Relaxed crystal structures

NaGdCoWO6 (P21), relaxed in HSE06:
{"group": "P2_1", "cell": {"a": 5.387, "b": 5.54, "c": 7.81, "beta": 90.34}, "sites": [["Na", "2a", 0.2467, 0, 0.0014], ["Gd", "2a", 0.2639, 0.094, 0.5003], ["Co", "2a", 0.2501, 0.5393, 0.7508], ["W", "2a", 0.2402, 0.5343, 0.234], ["O", "2a", 0.0455, 0.2171, 0.7789], ["O", "2a", 0.0731, 0.2411, 0.2154], ["O", "2a", 0.1506, 0.5026, 0.4939], ["O", "2a", 0.3279, 0.5635, 0.0124], ["O", "2a", 0.4412, 0.8077, 0.3118], ["O", "2a", 0.4713, 0.8372, 0.6903]]}

NaGdNiWO6 (P21), relaxed in HSE06:
{"group": "P2_1", "cell": {"a": 5.365, "b": 5.501, "c": 7.777, "beta": 90.28}, "sites": [["Na", "2a", 0.2466, 0, 0.0014], ["Gd", "2a", 0.2629, 0.0893, 0.5004], ["Ni", "2a", 0.2504, 0.5365, 0.7506], ["W", "2a", 0.2405, 0.532, 0.233], ["O", "2a", 0.0445, 0.2187, 0.779], ["O", "2a", 0.0682, 0.2387, 0.2173], ["O", "2a", 0.1544, 0.5032, 0.4946], ["O", "2a", 0.3261, 0.5574, 0.01], ["O", "2a", 0.4451, 0.8068, 0.309], ["O", "2a", 0.4708, 0.8327, 0.6919]]}

LiNiScWO6 (R3), relaxed in HSE06:
{"group": "R3", "cell": {"a": 5.139, "c": 13.894}, "sites": [["W", "3a", 0, 0, 0], ["Li", "3a", 0, 0, 0.2736], ["Sc", "3a", 0, 0, 0.5018], ["Ni", "3a", 0, 0, 0.8004], ["O", "9b", 0.0195, 0.321, 0.0658], ["O", "9b", 0.6312, 0.9477, 0.5704]]}

KLaNiWO6 (P21/m), relaxed in HSE06:
{"group": "P2_1/m", "cell": {"a": 5.583, "b": 5.552, "c": 7.956, "beta": 90.28}, "sites": [["K", "2e", 0.245, 0.25, 0.4995], ["La", "2e", 0.2462, 0.25, 0.9992], ["Ni", "2e", 0.7478, 0.25, 0.7507], ["W", "2e", 0.7557, 0.25, 0.2575], ["O", "2e", 0.7167, 0.25, 0.4833], ["O", "2e", 0.8071, 0.25, 0.0026], ["O", "4f", 0.0119, 0.5075, 0.7482], ["O", "4f", 0.489, 0.5114, 0.7953]]}

NaBiNiWO6 (P21), relaxed in HSE06:
{"group": "P2_1", "cell": {"a": 5.397, "b": 5.534, "c": 7.893, "beta": 89.99}, "sites": [["Na", "2a", 0.2429, 0, 0.0013], ["Bi", "2a", 0.2478, 0.0905, 0.5014], ["Ni", "2a", 0.2498, 0.5307, 0.7515], ["W", "2a", 0.2501, 0.5255, 0.2275], ["O", "2a", 0.0404, 0.2095, 0.7742], ["O", "2a", 0.0666, 0.2339, 0.2219], ["O", "2a", 0.1633, 0.4944, 0.4967], ["O", "2a", 0.3187, 0.5462, 0.0061], ["O", "2a", 0.447, 0.7951, 0.2967], ["O", "2a", 0.4721, 0.8249, 0.7041]]}

KLaCuWO6 (P21/m), relaxed in HSE06:
{"group": "P2_1/m", "cell": {"a": 5.386, "b": 5.39, "c": 9.248, "beta": 91.23}, "sites": [["K", "2e", 0.2276, 0.25, 0.5097], ["La", "2e", 0.2579, 0.25, 1.0012], ["Cu", "2e", 0.7376, 0.25, 0.7784], ["W", "2e", 0.7688, 0.25, 0.2422], ["O", "2e", 0.6948, 0.25, 0.4288], ["O", "2e", 0.8236, 0.25, 0.0196], ["O", "4f", -0.006, 0.501, 0.7514], ["O", "4f", 0.4869, 0.5037, 0.8193]]}

NaLaCuWO6 (P21/m), relaxed in HSE06:
{"group": "P2_1/m", "cell": {"a": 5.369, "b": 5.379, "c": 8.418, "beta": 90.06}, "sites": [["Na", "2e", 0.2267, 0.25, 0.5041], ["La", "2e", 0.2605, 0.25, 1.0008], ["Cu", "2e", 0.7408, 0.25, 0.7406], ["W", "2e", 0.7566, 0.25, 0.2675], ["O", "2e", 0.6522, 0.25, 0.4686], ["O", "2e", 0.8279, 0.25, 0.0264], ["O", "4f", 0.0058, 0.5012, 0.715], ["O", "4f", 0.4949, 0.5033, 0.8043]]}

KNdCuWO6 (P21/m), relaxed in HSE06:
{"group": "P2_1/m", "cell": {"a": 5.345, "b": 5.359, "c": 9.36, "beta": 91.99}, "sites": [["K", "2e", 0.2258, 0.25, 0.5127], ["Nd", "2e", 0.2649, 0.25, 0.0005], ["Cu", "2e", 0.7346, 0.25, 0.7836], ["W", "2e", 0.7754, 0.25, 0.2386], ["O", "2e", 0.6859, 0.25, 0.42], ["O", "2e", 0.8351, 0.25, 0.0206], ["O", "4f", 0.9896, 0.4994, 0.7482], ["O", "4f", 0.485, 0.503, 0.8291]]}

KNdCuWO6 (P21), relaxed in HSE06:
{"group": "P2_1", "cell": {"a": 5.308, "b": 5.369, "c": 9.388, "beta": 91.9}, "sites": [["K", "2a", 0.2299, 0, 0.0115], ["Nd", "2a", 0.2644, 0.968, 0.5004], ["Cu", "2a", 0.2643, 0.501, 0.7164], ["W", "2a", 0.2251, 0.5039, 0.2616], ["O", "2a", 0.0253, 0.7871, 0.2507], ["O", "2a", 0.045, 0.7885, 0.7466], ["O", "2a", 0.1672, 0.5201, 0.4799], ["O", "2a", 0.3046, 0.4927, 0.079], ["O", "2a", 0.4584, 0.233, 0.327], ["O", "2a", 0.4888, 0.2249, 0.6737]]}

KGdCuWO6 (P21), relaxed in HSE06:
{"group": "P2_1", "cell": {"a": 5.221, "b": 5.366, "c": 9.522, "beta": 92.51}, "sites": [["K", "2a", 0.2298, 0, 0.0137], ["Gd", "2a", 0.2704, 0.957, 0.5016], ["Cu", "2a", 0.268, 0.5015, 0.7106], ["W", "2a", 0.2168, 0.5065, 0.2656], ["O", "2a", 0.0254, 0.7951, 0.2459], ["O", "2a", 0.0606, 0.7967, 0.7466], ["O", "2a", 0.1478, 0.537, 0.4787], ["O", "2a", 0.3101, 0.4885, 0.0884], ["O", "2a", 0.4464, 0.2292, 0.3383], ["O", "2a", 0.4852, 0.2207, 0.6643]]}

KGdCuWO6 (P21), relaxed in r2SCAN:
{"group": "P2_1", "cell": {"a": 5.213, "b": 5.356, "c": 9.421, "beta": 92.63}, "sites": [["K", "2a", 0.2319, 0, 0.0146], ["Gd", "2a", 0.2684, 0.9523, 0.5015], ["Cu", "2a", 0.2705, 0.4989, 0.715], ["W", "2a", 0.2156, 0.5035, 0.2627], ["O", "2a", 0.0268, 0.7977, 0.2465], ["O", "2a", 0.068, 0.7973, 0.7493], ["O", "2a", 0.1512, 0.5302, 0.4795], ["O", "2a", 0.3048, 0.4883, 0.0819], ["O", "2a", 0.4431, 0.223, 0.3344], ["O", "2a", 0.483, 0.2165, 0.6666]]}

KGdCuWO6 (P1), relaxed in HSE06:
{"group": "P1", "cell": {"a": 5.593, "b": 5.734, "c": 7.765, "alpha": 90.5, "beta": 90.9, "gamma": 83.9}, "sites": [["K", "1a", 0.247, 0.01, 0.001], ["K", "1a", 0.7359, 0.5217, 0.994], ["Gd", "1a", 0.2346, 0.1004, 0.5023], ["Gd", "1a", 0.7242, 0.6011, 0.4971], ["Cu", "1a", 0.2314, 0.5391, 0.748], ["Cu", "1a", 0.7475, 0.0531, 0.25], ["W", "1a", 0.2236, 0.5376, 0.2429], ["W", "1a", 0.7476, 0.0422, 0.7549], ["O", "1a", 0.1416, 0.5054, 0.5049], ["O", "1a", 0.8249, 0.0084, 0.4935], ["O", "1a", 0.274, 0.5407, 0.0122], ["O", "1a", 0.7013, 0.0572, 0.9867], ["O", "1a", 0.0081, 0.211, 0.7516], ["O", "1a", 0.4864, 0.8589, 0.6852], ["O", "1a", 0.9365, 0.7502, 0.7635], ["O", "1a", 0.528, 0.3193, 0.6962], ["O", "1a", 0.0667, 0.2676, 0.2421], ["O", "1a", 0.4036, 0.7864, 0.32], ["O", "1a", 0.9375, 0.7366, 0.2354], ["O", "1a", 0.522, 0.336, 0.3056]]}

KGdCuWO6 (P21/m), relaxed in HSE06:
{"group": "P2_1/m", "cell": {"a": 5.267, "b": 5.342, "c": 9.523, "beta": 92.81}, "sites": [["K", "2e", 0.2245, 0.25, 0.0168], ["Gd", "2e", 0.2728, 0.25, 0.4999], ["Cu", "2e", 0.7326, 0.25, 0.2888], ["W", "2e", 0.7827, 0.25, 0.7353], ["O", "2e", 0.6733, 0.25, 0.909], ["O", "2e", 0.8537, 0.25, 0.5237], ["O", "4f", 0.0158, 0.5023, 0.7575], ["O", "4f", 0.4839, 0.5026, 0.3401]]}
